Relaxed structures: Fe7Sn

In Fe7Sn, every Sn atom was replaced by Ga or Ge. Each began in the structure of Fe7Sn, and the atoms and the lattice relaxed within its symmetry.

Fe7Sn (I4/mmm), spin-polarized, relaxed in r2SCAN (VASP):
{"group": "I4/mmm", "cell": {"a": 4.14, "c": 11.886}, "sites": [["Fe", "2a", 0, 0, 0], ["Fe", "4e", 0, 0, 0.2507], ["Fe", "8g", 0, 0.5, 0.1352], ["Sn", "2b", 0, 0, 0.5]]}

Fe7Ge (I4/mmm), spin-polarized, relaxed in PBEsol (VASP):
{"group": "I4/mmm", "cell": {"a": 3.981, "c": 11.222}, "sites": [["Fe", "2a", 0, 0, 0], ["Fe", "4e", 0, 0, 0.2511], ["Fe", "8g", 0, 0.5, 0.1283], ["Ge", "2b", 0, 0, 0.5]]}

Fe7Ga (I4/mmm), held on the lattice of Fe7Sn, spin-polarized, relaxed in r2SCAN (VASP):
{"group": "I4/mmm", "cell": {"a": 4.141, "c": 11.881}, "sites": [["Fe", "2a", 0, 0, 0], ["Fe", "4e", 0, 0, 0.2504], ["Fe", "8g", 0, 0.5, 0.1286], ["Ga", "2b", 0, 0, 0.5]]}

Fe7Ga (I4/mmm), held on the lattice of Fe7Sn, spin-polarized, relaxed in PBEsol (VASP):
{"group": "I4/mmm", "cell": {"a": 4.023, "c": 11.902}, "sites": [["Fe", "2a", 0, 0, 0], ["Fe", "4e", 0, 0, 0.2507], ["Fe", "8g", 0, 0.5, 0.1299], ["Ga", "2b", 0, 0, 0.5]]}
